Relaxed surfaces of SrTiP2O8 (C2/c)

Miller indices refer to the conventional cell with roughly a = 16.5 Å, b = 5.2 Å, c = 8.1 Å, beta = 116.4°. A slab's termination, or an adsorbate's site, needn't be the most stable one. Unless it was free, the lattice is the bulk crystal's, which may come from another functional.

A (311) slab (64 O, 16 P, 8 Sr and 8 Ti atoms), relaxed in r2SCAN+rVV10 with the first 40 atoms held:
96
Lattice="9.5946 0 0 1.1493 11.2104 0 0 0 26.9778" pbc="T T F"
O 6.75 5.313 11.411
O 6.252 8.018 11.726
P 5.377 4.741 11.842
O 1.347 7.891 11.836
Sr 4.928 1.507 11.889
P 0.512 4.661 11.911
O 1.968 5.204 11.874
Ti 2.93 6.906 12.066
Ti 7.727 6.906 12.066
Sr 9.377 1.095 12.243
P 5.348 9.152 12.22
O 4.512 5.921 12.296
O 3.892 8.609 12.258
P 10.078 9.072 12.289
O 9.202 5.794 12.406
O 8.704 8.5 12.721
O 0.434 3.519 12.956
O 5.588 3.813 13.072
O 6.956 0.829 13.392
O 1.076 9.884 13.411
O 1.987 0.626 13.567
O 5.702 9.681 13.586
O 7.07 6.696 13.906
O 2.629 6.99 14.022
O 3.954 2.01 14.257
O 3.456 4.715 14.572
P 2.58 1.438 14.688
O 8.766 1.9 14.72
O 8.146 4.588 14.681
Sr 3.281 9.414 14.734
P 7.31 1.358 14.757
Ti 4.931 3.603 14.912
Ti 9.728 3.603 14.912
O 1.716 2.618 15.142
O 1.096 5.306 15.104
P 2.552 5.849 15.066
P 7.281 5.769 15.135
Sr 7.73 9.002 15.089
O 6.406 2.491 15.251
O 5.908 5.196 15.567
O 3.01 6.84 7.819
O 7.729 6.77 8.004
O 7.007 2.416 8.33
O 1.927 2.29 8.413
O 9.465 8.583 8.564
O 7.966 0.095 8.678
O 3.038 0.037 8.831
P 3.291 7.817 8.9
P 8.135 7.89 8.909
O 4.663 8.537 8.888
O 2.296 9.005 9.086
O 7.129 9.055 9.062
P 7.01 1.212 9.232
Sr 7.674 4.559 9.172
O 5.59 0.529 9.287
Ti 10.403 10.103 9.283
Ti 5.623 10.159 9.274
P 2.128 1.187 9.418
Sr 2.654 4.39 9.416
O 0.787 0.435 9.769
O 3.247 6.949 10.215
O 8.348 7.223 10.319
O 9.77 4.172 10.511
O 7.36 1.581 10.678
O 2.717 1.742 10.713
O 4.805 3.944 10.686
O 9.829 9.998 11.055
O 5.423 10.289 11.154
O 7.235 0.221 15.823
O 2.829 0.511 15.923
O 7.853 6.565 16.292
O 9.941 8.768 16.264
O 5.298 8.928 16.3
O 2.887 6.337 16.466
O 4.31 3.287 16.659
O 9.411 3.56 16.763
O 2.276 10.074 17.209
Sr 10.004 6.119 17.562
P 10.53 9.323 17.56
Ti 2.255 0.407 17.695
Ti 7.035 0.35 17.704
P 5.648 9.297 17.746
O 7.068 9.981 17.691
Sr 4.984 5.95 17.806
O 0.767 1.505 17.892
O 5.529 1.454 17.916
O 7.995 1.973 18.089
P 4.523 2.619 18.069
P 9.367 2.692 18.078
O 9.62 10.473 18.146
O 4.692 10.414 18.299
O 3.193 1.926 18.414
O 5.651 8.093 18.647
O 1.137 8.219 18.564
O 4.929 3.739 18.974
O 9.648 3.67 19.159

A (20-1) slab (64 O, 16 P, 8 Sr and 8 Ti atoms), relaxed in r2SCAN+rVV10 with the first 42 atoms held:
96
Lattice="8.9516 0 0 -2.9971 9.9163 0 0 0 29.1935" pbc="T T F"
O 5.092 1.753 12.373
O 4.032 4.041 12.416
O 3.594 6.711 12.373
O 2.533 8.999 12.416
P 7.79 3.642 12.696
P 6.292 8.6 12.696
O 2.655 1.989 12.812
O 1.156 6.947 12.812
Ti 6.644 0.655 12.873
O 0.183 4.28 12.933
Ti 5.145 5.613 12.873
O -1.316 9.238 12.933
P 3.999 2.627 13.05
P 2.501 7.585 13.05
O 7.757 2.228 13.329
O 6.259 7.186 13.329
O 6.697 4.516 13.372
O 5.199 9.474 13.372
O 4.376 2.779 14.526
O 2.878 7.737 14.526
Sr 0.881 1.282 14.597
Sr -0.617 6.24 14.597
O 6.093 0.593 14.667
O 4.595 5.551 14.667
O 3.199 0.753 15.822
O 1.701 5.711 15.822
O 2.085 3.219 15.864
O 0.586 8.177 15.864
P 6.492 0.675 16.144
P 4.993 5.633 16.144
Ti 3.883 2.526 16.321
O -0.198 4.165 16.26
Ti 2.385 7.485 16.321
O -1.696 9.123 16.26
O 7.964 0.888 16.381
O 6.466 5.846 16.381
P 1.275 4.378 16.498
P -0.224 9.336 16.498
O 5.682 1.834 16.778
O 4.567 4.3 16.82
O 4.183 6.792 16.778
O 3.069 9.258 16.82
O 1.85 1.851 7.576
O 0.673 6.992 7.669
Sr 2.972 7.65 8.362
O 4.696 9.521 8.834
O 6.93 2.013 8.918
O 6.045 4.553 8.877
O 5.576 7.047 8.872
P 1.645 1.968 9.021
P 0.179 6.842 9.075
O 5.363 0.047 9.431
O 0.464 2.994 9.373
Ti 7.687 3.701 9.421
O -0.465 5.456 9.382
O 3.748 5.507 9.429
O -0.872 7.973 9.426
Ti -2.576 8.752 9.48
O 1.143 0.526 9.608
P 6.75 0.632 9.565
P 5.245 5.675 9.56
O 2.748 2.346 9.991
O 1.327 7.035 10.067
O 7.201 0.727 11.041
O 5.691 5.727 11.043
Sr 3.424 0.083 11.084
Sr 1.967 4.737 11.069
O 7.413 3.521 11.207
O 5.923 8.457 11.207
O 1.671 4.471 17.983
O 0.154 9.449 17.986
Sr 6.913 3.751 18.135
Sr 5.461 8.593 18.085
O 3.374 2.281 18.151
O 1.865 7.289 18.153
O 7.663 1.087 19.097
O 6.2 5.889 19.253
P 3.765 2.461 19.641
O -0.348 5.461 19.642
P 2.267 7.491 19.632
O 1.036 0.488 19.671
Ti 1.268 4.525 19.748
O -1.326 7.829 19.694
Ti -0.368 9.384 19.718
O 5.239 2.75 19.797
O 0.228 2.906 19.846
O 3.608 8.182 19.766
P -0.169 1.419 20.09
P -1.625 6.302 20.171
O 2.826 3.495 20.273
O 2.187 6.115 20.316
O 1.241 8.464 20.321
O 3.551 1.079 20.368
Sr 6.023 0.511 20.835
O 8.33 1.155 21.493
O -1.701 6.25 21.633

A (100) slab (32 O, 8 P, 4 Sr and 4 Ti atoms), relaxed in r2SCAN+rVV10 with the first 18 atoms held:
48
Lattice="5.1796 0 0 0 8.0763 0 0 0 30.0346" pbc="T T F"
O 0.205 2.411 12.616
O 4.975 6.449 12.616
O 2.701 2.631 12.895
P 1.358 3.401 12.941
O 2.478 6.669 12.895
P 3.822 7.439 12.941
O 1.136 3.964 14.321
O 4.044 8.002 14.321
Sr 4.208 2.44 15.017
Sr 0.972 6.478 15.017
O 1.136 0.916 15.713
O 4.044 4.954 15.713
P 1.358 1.478 17.093
O 2.701 2.249 17.14
P 3.822 5.517 17.093
O 2.478 6.287 17.14
O 0.205 2.469 17.419
O 4.975 6.507 17.419
Sr 3.668 2.05 7.995
O 1.417 0.897 8.199
O 3.749 4.347 8.427
P 1.25 1.137 9.699
P 3.916 5.041 9.765
O 0.057 5.826 9.83
O 5.092 1.894 9.87
O 2.427 2.063 10.1
O 2.766 6.016 10.072
O 1.225 8.045 10.659
O 3.956 4.024 10.927
Ti 1.279 6.23 11.256
Ti 3.895 2.244 11.435
O 3.793 0.416 11.818
O 1.386 4.434 11.817
O 1.387 0.425 18.217
O 3.794 4.484 18.218
Ti 1.284 6.674 18.6
Ti 3.9 2.687 18.779
O 1.223 4.894 19.108
O 3.955 0.873 19.376
O 2.753 6.854 19.935
O 2.413 2.902 19.963
O 5.123 3.091 20.204
O 0.088 7.024 20.165
P 1.263 3.876 20.269
P 3.93 7.781 20.336
O 1.431 4.571 21.607
O 3.763 8.021 21.836
Sr 1.512 6.867 22.04

A (111) slab (48 O, 12 P, 6 Sr and 6 Ti atoms), relaxed in r2SCAN+rVV10 with the first 28 atoms held:
72
Lattice="8.5637 0 0 1.8452 9.4155 0 0 0 26.9801" pbc="T T F"
O 8.551 3.746 11.496
O 9.715 8.044 11.505
O 4.732 1.479 11.678
O 5.896 5.777 11.687
Sr 2.383 2.604 11.829
O 7.638 7.608 12.794
O 6.655 3.022 12.94
P 9.023 8.258 12.875
P 8.062 3.627 12.967
O 2.984 4.954 12.999
O 6.969 0.367 13.094
O 1.965 0.44 13.233
O 4.939 7.629 13.413
Ti 5.518 1.632 13.49
Ti 6.44 6.34 13.49
O 7.942 5.05 13.567
O 9.07 2.824 13.748
O 4.067 2.897 13.886
O 4.38 0.242 14.04
O 9.897 7.726 13.981
P 4.819 9.053 14.013
P 3.858 4.421 14.105
O 5.243 5.071 14.186
Sr 8.653 0.66 15.152
O 6.303 1.785 15.302
O 6.984 6.902 15.293
O 3.166 4.636 15.475
O 4.33 8.933 15.484
O 2.627 4.933 7.643
O 1.477 0.484 7.698
Sr 5.331 8.795 8.335
O 9.026 4.353 8.853
P 1.922 5.012 8.92
O 9.766 9.228 8.876
P 0.811 0.4 9.036
O 4.133 1.545 9.274
O 1.568 6.567 9.27
O 5.156 6.633 9.484
O 0.623 1.803 9.706
O 6.412 4.427 9.656
Ti 7.934 3.252 9.804
Ti 8.947 7.86 9.808
O 6.574 1.931 10.037
O 7.612 6.555 9.971
O 3.479 8.96 10.004
O 7.375 9.084 10.065
P 5.241 1.201 10.222
O 2.577 4.554 10.223
P 6.254 5.857 10.166
Sr 3.398 6.768 11.298
Sr 9.483 5.911 15.682
P 5.795 2.063 16.758
P 6.627 6.822 16.814
O 1.74 8.125 16.757
O 4.462 1.332 16.943
O 5.506 3.595 16.915
O 0.839 3.719 16.976
O 5.269 6.124 17.009
Ti 3.102 0.012 17.176
Ti 3.934 4.82 17.172
O 1.85 1.461 17.274
O 6.468 8.252 17.324
O 7.725 6.046 17.496
O 6.902 1.719 17.706
O 2.749 6.112 17.71
P 1.661 2.864 17.944
O 3.114 3.451 18.104
P 2.395 7.668 18.06
O 3.855 8.327 18.127
Sr 7.55 3.884 18.645
O 0.995 2.78 19.283
O 1.69 7.746 19.337

A (20-1) slab (64 O, 16 P, 8 Sr and 8 Ti atoms), relaxed in r2SCAN+rVV10:
96
Lattice="5.1796 0 0 0 17.1376 0 0 0 29.1935" pbc="T T F"
O 3.98 2.107 7.598
O 1.318 11.247 7.784
Sr 1.318 13.597 8.344
O 5.155 15.706 8.763
O 2.599 15.791 8.842
O 2.634 7.259 8.914
O 0.158 7.489 8.948
P 3.798 2.089 9.049
P 1.236 10.764 9.209
O 3.828 13.667 9.237
O 2.4 1.362 9.433
O 1.205 5.227 9.447
Ti 1.189 0.01 9.497
Ti 3.89 8.499 9.51
O 5.034 10.099 9.512
P 3.872 15.182 9.473
P 1.344 6.692 9.582
O 2.427 9.85 9.614
O 4.926 1.096 9.698
O 3.832 3.285 9.958
O 1.3 11.99 10.159
Sr 1.06 3.347 10.953
O 3.965 15.536 10.962
O 1.413 7.143 11.076
Sr 3.701 11.734 11.201
O 1.403 16.555 11.19
O 3.998 8.182 11.27
O 2.529 5.018 12.42
O 5.014 5.384 12.368
O 5.137 13.556 12.434
O 2.449 13.837 12.384
P 1.382 17.028 12.67
O 1.2 1.369 12.829
Ti 1.333 6.499 12.837
P 3.986 8.511 12.793
Ti 3.916 15.04 12.83
O 4.117 3.118 12.884
O 3.779 9.987 13.03
O 1.468 11.621 13.003
P 3.874 4.585 13.073
P 1.282 13.102 13.113
O 0.204 16.264 13.32
O 2.722 16.56 13.276
O 2.826 7.715 13.408
O 0.157 8.06 13.363
Sr 4.221 1.256 14.508
O 3.828 5.027 14.54
O 1.244 13.616 14.564
O 3.834 14.519 14.629
O 1.238 5.971 14.653
Sr 1.631 9.741 14.686
O 2.747 2.937 15.831
O 0.236 3.282 15.785
O 0.132 11.575 15.917
O 2.793 11.871 15.874
P 1.284 6.412 16.12
P 3.872 15.033 16.08
O 1.19 1.01 16.163
O 4.058 16.514 16.19
O 1.527 7.88 16.31
P 1.396 2.487 16.401
Ti 3.923 4.499 16.357
O 3.79 9.628 16.365
Ti 1.326 13.095 16.364
P 3.971 11.107 16.523
O 2.424 5.614 16.825
O 5.119 5.979 16.773
O 5.039 14.298 16.81
O 2.548 14.579 16.76
O 1.409 2.816 17.923
O 3.992 11.58 18.003
Sr 1.112 16.401 17.993
O 4.003 3.854 18.117
Sr 3.65 7.65 18.24
O 1.376 12.599 18.232
O 3.89 16.145 19.035
O 1.242 7.712 19.235
O 2.337 9.901 19.496
O 5.017 1.147 19.579
P 3.934 4.305 19.612
O 2.444 0.898 19.682
Ti 1.3 2.498 19.684
O 3.795 5.77 19.746
Ti 3.779 10.988 19.697
P 1.282 12.953 19.721
O 4.99 9.636 19.76
P 3.826 0.234 19.984
O 1.239 14.468 19.957
P 1.208 8.909 20.144
O 2.748 3.508 20.245
O 0.045 3.738 20.28
O 0.009 12.344 20.352
O 2.565 12.429 20.43
Sr 3.908 14.538 20.849
O 3.908 16.888 21.409
O 1.391 8.89 21.595

A (311) slab (96 O, 24 P, 12 Sr and 12 Ti atoms), relaxed in r2SCAN+rVV10 with the first 52 atoms held:
144
Lattice="9.5946 0 0 1.1493 11.2104 0 0 0 32.6696" pbc="T T F"
O 6.956 0.829 13.392
O 1.076 9.884 13.411
O 1.987 0.626 13.567
O 5.702 9.681 13.586
O 7.07 6.696 13.906
O 2.629 6.99 14.022
O 3.954 2.01 14.257
O 3.456 4.715 14.572
P 2.58 1.438 14.688
O 8.766 1.9 14.72
O 8.146 4.588 14.681
Sr 3.281 9.414 14.734
P 7.31 1.358 14.757
Ti 4.931 3.603 14.912
Ti 9.728 3.603 14.912
O 1.716 2.618 15.142
O 1.096 5.306 15.104
P 2.552 5.849 15.066
P 7.281 5.769 15.135
Sr 7.73 9.002 15.089
O 6.406 2.491 15.251
O 5.908 5.196 15.567
O 7.233 0.216 15.802
O 2.792 0.51 15.918
O 5.309 8.736 16.238
O 7.875 6.58 16.257
O 2.906 6.378 16.432
O 9.935 8.533 16.412
O 4.274 3.393 16.752
O 9.427 3.687 16.868
O 2.307 9.917 17.102
O 0.66 1.412 17.418
O 5.349 1.285 17.527
P 10.528 9.345 17.534
Sr 10.079 6.111 17.58
P 5.663 9.265 17.603
O 7.119 9.808 17.565
Ti 2.135 0.3 17.758
Ti 6.932 0.3 17.758
P 9.35 2.545 17.912
Sr 4.934 5.699 17.935
O 7.894 2.003 17.95
P 4.485 2.465 17.981
O 9.664 10.525 17.988
O 4.759 10.398 18.097
O 3.111 1.893 18.413
O 5.586 8.123 18.648
O 1.145 8.417 18.763
O 5.079 3.277 19.103
O 2.513 5.433 19.084
O 9.704 3.075 19.278
O 7.138 5.23 19.258
O 2.963 6.789 7.862
O 7.722 6.723 8.046
O 6.975 2.365 8.273
O 1.921 2.279 8.436
O 9.454 8.562 8.549
O 7.958 0.06 8.679
O 3.038 0.025 8.825
O 4.65 8.529 8.808
P 3.283 7.811 8.894
P 8.126 7.875 8.91
O 7.113 9.035 9.043
O 2.284 8.985 9.095
P 7.008 1.19 9.21
Sr 7.633 4.486 9.193
O 5.592 0.502 9.33
Ti 5.606 10.133 9.283
Ti 10.378 10.068 9.317
P 2.124 1.164 9.427
Sr 2.651 4.409 9.385
O 0.78 0.403 9.766
O 3.306 6.985 10.237
O 8.347 7.262 10.344
O 9.774 4.214 10.474
O 7.39 1.615 10.635
O 2.704 1.694 10.735
O 4.815 3.976 10.653
O 9.786 9.96 11.082
O 5.376 10.235 11.15
O 6.764 5.29 11.43
O 6.209 7.996 11.726
Sr 4.982 1.451 11.84
P 5.376 4.736 11.845
O 1.987 5.189 11.839
O 1.328 7.893 11.823
P 0.523 4.675 11.884
Ti 2.937 6.906 12.059
Ti 7.733 6.908 12.061
Sr 9.451 1.083 12.174
P 5.317 9.112 12.249
O 4.516 5.9 12.325
O 3.855 8.63 12.333
P 10.056 9.036 12.335
O 9.221 5.8 12.402
O 8.695 8.486 12.803
O 0.417 3.511 12.899
O 5.563 3.76 13.033
O 1.503 0.143 19.636
O 6.649 0.392 19.77
O 9.114 6.627 19.867
P 7.753 6.078 20.334
O 4.36 6.483 20.336
O 3.698 9.213 20.345
O 8.588 9.314 20.267
P 2.898 6.002 20.421
Sr 7.209 2.82 20.495
Ti 5.278 8.207 20.611
Ti 10.076 8.206 20.608
Sr 2.084 2.452 20.829
O 6.887 7.221 20.847
O 6.228 9.924 20.83
P 2.839 10.378 20.825
P 7.692 10.438 20.785
O 2.006 7.118 20.944
O 1.451 9.824 21.239
O 2.839 4.878 21.52
O 8.023 5.154 21.587
O 4.362 2.209 21.935
O 9.27 2.288 22.034
O 3.4 11.138 22.017
O 8.036 10.899 22.195
O 9.462 7.851 22.325
O 4.908 8.128 22.432
O 6.286 3.5 22.903
P 4.942 2.739 23.242
O 1.473 3.402 23.34
Sr 5.564 10.705 23.285
Ti 2.608 4.98 23.387
Ti 7.432 5.046 23.352
P 9.652 2.713 23.459
Sr 10.176 10.628 23.477
O 1.101 6.078 23.627
O 5.931 6.128 23.574
O 4.028 3.878 23.844
P 9.684 7.239 23.759
P 4.931 7.303 23.776
O 3.565 6.585 23.862
O 8.702 3.843 23.991
O 8.355 6.552 24.121
O 5.145 1.625 24.234
O 9.685 1.538 24.396
O 10.087 8.39 24.623
O 5.251 8.324 24.808
